Relaxed crystal structures

Ti3Rh2Cd3 (P4/mmm), relaxed in r2SCAN:
{"group": "P4/mmm", "cell": {"a": 2.965, "c": 15.759}, "sites": [["Ti", "1a", 0, 0, 0], ["Rh", "2h", 0.5, 0.5, 0.0995], ["Ti", "2g", 0, 0, 0.2136], ["Cd", "2h", 0.5, 0.5, 0.3529], ["Cd", "1b", 0, 0, 0.5]]}
